Relaxed surfaces of KGaTi2O6 (Cmcm)

Miller indices refer to the conventional cell with roughly a = 3.8 Å, b = 15.7 Å, c = 8.9 Å. A slab's termination, or an adsorbate's site, needn't be the most stable one. Unless it was free, the lattice is the bulk crystal's, which may come from another functional.

A (010) slab (4 Ga, 4 K, 24 O and 8 Ti atoms), relaxed in r2SCAN+rVV10:
40
Lattice="3.7509 0 0 0 8.8599 0 0 0 30.6226" pbc="T T F"
K 0 2.215 8.058
O 1.875 0.77 9.243
O 1.875 3.66 9.243
O 1.875 6.645 9.192
Ti 1.875 5.157 10.263
Ti 1.875 8.133 10.263
Ga 1.875 2.215 10.539
O 0 5.136 10.849
O 0 8.154 10.849
O 0 2.215 10.962
O 1.875 6.645 11.827
O 1.875 0.72 11.966
O 1.875 3.71 11.966
Ga 0 6.645 12.312
Ti 0 0.702 12.52
Ti 0 3.728 12.52
O 0 2.215 13.617
O 0 5.181 13.561
O 0 8.108 13.561
K 1.875 6.645 15.025
K 1.875 2.215 15.598
O 0 6.645 17.006
O 0 0.751 17.061
O 0 3.679 17.061
Ti 0 5.131 18.103
Ti 0 8.158 18.103
Ga 0 2.215 18.31
O 1.875 5.15 18.657
O 1.875 8.14 18.657
O 1.875 2.215 18.796
O 0 6.645 19.66
O 0 0.706 19.774
O 0 3.724 19.774
Ga 1.875 6.645 20.083
Ti 1.875 0.727 20.36
Ti 1.875 3.703 20.36
O 1.875 2.215 21.431
O 1.875 5.2 21.379
O 1.875 8.09 21.379
K 0 6.645 22.565

A (010) slab (6 Ga, 6 K, 36 O and 12 Ti atoms), relaxed in r2SCAN+rVV10 with the first 22 atoms held:
60
Lattice="3.7509 0 0 0 8.8599 0 0 0 38.437" pbc="T T F"
K 1.875 6.645 15.028
K 1.875 2.215 15.594
O 0 6.645 17.008
O 0 0.741 17.059
O 0 3.689 17.059
Ti 0 5.139 18.11
Ti 0 8.151 18.11
Ga 0 2.215 18.29
O 1.875 5.146 18.667
O 1.875 8.143 18.667
O 1.875 2.215 18.771
O 0 6.645 19.666
O 0 0.716 19.77
O 0 3.714 19.77
Ga 1.875 6.645 20.147
Ti 1.875 0.709 20.327
Ti 1.875 3.721 20.327
O 1.875 2.215 21.429
O 1.875 5.17 21.378
O 1.875 8.119 21.378
K 0 6.645 22.843
K 0 2.215 23.409
K 0 2.215 8.058
O 1.875 0.77 9.243
O 1.875 3.66 9.243
O 1.875 6.645 9.192
Ti 1.875 5.157 10.263
Ti 1.875 8.133 10.263
Ga 1.875 2.215 10.539
O 0 5.136 10.849
O 0 8.154 10.849
O 0 2.215 10.962
O 1.875 6.645 11.827
O 1.875 0.72 11.966
O 1.875 3.71 11.966
Ga 0 6.645 12.312
Ti 0 0.702 12.52
Ti 0 3.728 12.52
O 0 2.215 13.617
O 0 5.181 13.561
O 0 8.108 13.561
O 1.875 6.645 24.82
O 1.875 0.751 24.876
O 1.875 3.679 24.876
Ti 1.875 5.131 25.917
Ti 1.875 8.158 25.917
Ga 1.875 2.215 26.125
O 0 5.15 26.471
O 0 8.14 26.471
O 0 2.215 26.61
O 1.875 6.645 27.475
O 1.875 0.706 27.588
O 1.875 3.724 27.588
Ga 0 6.645 27.898
Ti 0 0.727 28.174
Ti 0 3.703 28.174
O 0 2.215 29.245
O 0 5.2 29.194
O 0 8.09 29.194
K 1.875 6.645 30.379
